Relaxed structures from a DFT study of the aqueous equilibrium [In(H2O)6]³⁺ + C2H3N3 ⇌ [In(C2H3N3)(H2O)5]³⁺ + H2O; ligand, in any protonation state: 1,2,3-triazole

They can include metastable forms and fragments. Learned potentials proposed many of the starting structures.

A dissolved species (2 C, 13 H, 1 In, 3 N and 5 O atoms, charge +3, singlet), relaxed in B3LYP-D4 in a continuum of water:
24
pbc="F F F"
In -0.148 0.592 -0.563
C 0.136 -2.856 2.098
C -0.255 -2.31 0.892
N 0.104 -1 0.933
N 0.683 -0.704 2.071
N 0.699 -1.822 2.764
H 0.062 -3.856 2.516
H -0.749 -2.755 0.032
O -0.353 2.242 -2.01
O -1.132 -0.722 -2.03
O 1.831 0.177 -1.467
O 0.719 1.979 0.936
O -2.159 1.112 0.189
H -2.223 1.967 0.65
H 1.043 1.507 1.728
H -1.196 -0.352 -2.929
H -0.952 2.958 -1.733
H 2.567 0.691 -1.09
H 1.11 -1.828 3.702
H 1.462 2.521 0.616
H -0.75 -1.612 -2.128
H 0.483 2.67 -2.268
H 1.884 0.294 -2.432
H -2.868 1.108 -0.478

A dissolved species (2 C, 15 H, 1 In, 3 N and 6 O atoms, charge +3, singlet), relaxed in B3LYP-D4 in a continuum of water:
27
pbc="F F F"
In -0.611 0.263 -0.299
C 2.951 -0.92 1.927
C 1.665 -0.421 1.896
N 1.298 -0.389 0.587
N 2.263 -0.832 -0.182
N 3.25 -1.147 0.627
H 3.647 -1.122 2.736
H 1.007 -0.095 2.695
O -1.603 -0.996 1.385
O 0.631 0.155 -2.271
O -1.186 -1.737 -1.249
O 0.11 2.351 -0.866
O -2.582 0.895 -1.03
O -0.948 1.609 1.521
H 4.121 -1.52 0.238
H -1.297 -1.917 1.445
H -2.572 -1.047 1.319
H 1.419 -0.409 -2.166
H 0.185 -0.14 -3.082
H -2.029 -2.11 -0.941
H -1.219 -1.775 -2.22
H -0.525 3.083 -0.781
H 0.417 2.361 -1.789
H -2.922 0.375 -1.781
H -2.633 1.83 -1.299
H -1.476 1.18 2.215
H -1.359 2.476 1.367

A dissolved species (2 C, 15 H, 1 In, 3 N and 6 O atoms, charge +3, singlet), relaxed in B3LYP-D4 in a continuum of water:
27
pbc="F F F"
In 0.169 -0.72 -0.091
C -0.96 3.489 -0.316
C -0.563 2.32 -0.933
N -0.447 1.389 0.051
N -0.741 1.903 1.221
N -1.048 3.162 0.993
H -1.176 4.486 -0.691
H -0.362 2.096 -1.976
O 2.195 -0.269 0.944
O 1.718 -0.207 -1.689
O 0.884 -2.787 -0.238
O -1.852 -1.708 0.255
O -0.894 -0.72 -2.132
O -0.332 -0.73 2.197
H -1.316 3.764 1.776
H 2.122 0.398 1.648
H 2.596 -1.047 1.367
H 2.627 -0.267 -1.35
H 1.701 -0.712 -2.52
H 0.46 -3.413 0.375
H 1.845 -2.908 -0.134
H -2.073 -2.455 -0.327
H -1.945 -2.029 1.168
H -0.62 -1.436 -2.731
H -1.865 -0.76 -2.102
H 0.402 -1.028 2.76
H -0.525 0.186 2.476

A dissolved species (2 C, 15 H, 1 In, 3 N and 6 O atoms, charge +3, singlet), relaxed in B3LYP-D4 in a continuum of water:
27
pbc="F F F"
In -0.324 -0.701 -0.022
C 1.135 3.432 0.612
C 0.138 2.482 0.698
N 0.641 1.342 0.156
N 1.872 1.528 -0.252
N 2.164 2.782 0.022
H 1.191 4.475 0.912
H -0.869 2.542 1.1
O -0.149 -2.933 0.468
O -1.81 0.78 -1.034
O -2.319 -1.22 0.88
O -0.747 -1.618 -2.024
O 1.834 -1.19 -0.523
O 0.093 -0.587 2.198
H 0.428 -3.451 -0.12
H 1.946 -1.727 -1.326
H -0.023 -1.43 2.669
H -2.607 0.357 -1.397
H -2.654 -0.556 1.507
H -0.172 -2.368 -2.261
H 3.088 3.15 -0.217
H -3.033 -1.354 0.233
H 2.346 -0.367 -0.667
H -0.998 -3.406 0.487
H -1.44 1.307 -1.763
H -0.71 -1.001 -2.776
H 0.98 -0.269 2.441

A dissolved species with 12 outer waters (2 C, 37 H, 1 In, 3 N and 17 O atoms, charge +3, singlet), relaxed in B3LYP-D4 in a continuum of water:
60
pbc="F F F"
In -0.017 -0.316 -0.182
C -0.756 -3.599 2.651
C -1.04 -2.863 1.516
N -0.146 -1.842 1.48
N 0.659 -1.91 2.512
N 0.293 -2.963 3.215
H -1.202 -4.492 3.08
H -1.8 -2.999 0.753
O -0.16 1.089 -1.861
O -0.614 -1.914 -1.545
O 2.07 -0.889 -0.527
O 0.662 1.379 1.096
O -2.118 0.13 0.351
H -2.152 0.979 0.858
H 1.129 1.081 1.926
H -1.544 -1.821 -1.912
H -0.8 1.837 -1.708
H 2.735 -0.445 0.067
H 0.815 -3.207 4.097
H 1.34 1.94 0.626
H -0.019 -1.996 -2.348
H 0.691 1.5 -2.175
H 2.406 -0.752 -1.456
H -2.727 0.291 -0.427
O 2.177 2.15 -2.622
H 2.203 2.914 -3.219
H 2.497 2.461 -1.737
O 1.643 -3.632 5.496
H 1.583 -2.97 6.203
H 2.595 -3.761 5.358
O 3.846 0.403 1.042
H 3.414 0.386 1.929
H 4.744 0.06 1.159
O -1.988 2.993 -1.367
H -1.97 3.08 -0.386
H -1.899 3.888 -1.728
O -1.781 2.632 1.351
H -0.834 2.397 1.467
H -2.061 3.087 2.16
O 2.755 2.64 -0.04
H 3.057 3.488 0.319
H 3.36 1.949 0.326
O -3.68 0.829 -1.697
H -4.61 1.019 -1.421
H -3.221 1.694 -1.765
O 2.924 -0.406 -3.012
H 2.771 0.572 -3.015
H 3.861 -0.545 -3.213
O 2.098 0.38 3.117
H 1.674 -0.512 3.081
H 2.077 0.669 4.041
O 0.89 -2.096 -3.722
H 1.673 -1.516 -3.569
H 1.251 -2.985 -3.861
O -3.051 -1.672 -2.552
H -3.025 -1.756 -3.518
H -3.313 -0.737 -2.375
O -6.278 1.24 -0.928
H -6.366 1.473 0.01
H -6.72 1.964 -1.4

A dissolved species with 12 outer waters (2 C, 39 H, 1 In, 3 N and 18 O atoms, charge +3, singlet), relaxed in B3LYP-D4 in a continuum of water:
63
pbc="F F F"
In 0.656 0.548 -0.373
C -0.544 4.607 -1.43
C -0.413 3.27 -1.741
N 0.135 2.673 -0.649
N 0.348 3.552 0.303
N -0.062 4.71 -0.17
H -0.928 5.459 -1.984
H -0.669 2.716 -2.638
O 2.872 1.308 0.088
O 1.969 0.508 -2.259
O 1.316 -1.53 -0.089
O -1.363 -0.146 0.422
O -0.742 0.21 -2.208
O 0.851 0.958 1.844
H 0.014 5.569 0.431
H 2.839 1.84 0.899
H 3.405 0.509 0.325
H 2.919 0.466 -2.074
H 1.762 -0.201 -2.923
H 0.915 -1.944 0.733
H 2.296 -1.537 0.076
H -1.771 -0.862 -0.135
H -1.408 -0.475 1.355
H -0.274 -0.128 -3.001
H -1.415 -0.494 -2.028
H 1.381 0.3 2.357
H 0.06 1.21 2.383
O 0.878 -1.271 -3.901
H 0.66 -2.101 -3.404
H 1.095 -1.52 -4.812
O 3.831 -1.133 0.77
H 3.551 -1.152 1.717
H 4.679 -1.598 0.707
O 0.414 -2.579 2.185
H -0.38 -2.114 2.54
H 0.245 -3.529 2.267
O -2.178 -1.911 -1.384
H -1.475 -2.548 -1.652
H -3.054 -2.27 -1.664
O -1.35 1.689 3.248
H -1.939 2.034 2.53
H -1.288 2.381 3.923
O 0.164 -3.154 -2.099
H 0.672 -2.729 -1.378
H 0.404 -4.111 -2.092
O 2.399 -0.95 3.067
H 1.758 -1.689 2.945
H 2.623 -0.931 4.01
O -1.655 -1 3.005
H -1.61 -0.076 3.347
H -2.556 -1.312 3.178
O 0.76 -5.839 -2.19
H 1.708 -6.04 -2.129
H 0.358 -6.352 -1.471
O -2.748 2.243 0.975
H -3.705 2.094 1.018
H -2.376 1.41 0.613
O -4.618 -2.907 -2.131
H -4.96 -2.527 -2.956
H -5.312 -2.727 -1.476
O 0.128 6.982 1.369
H 1.042 7.23 1.583
H -0.314 6.909 2.231
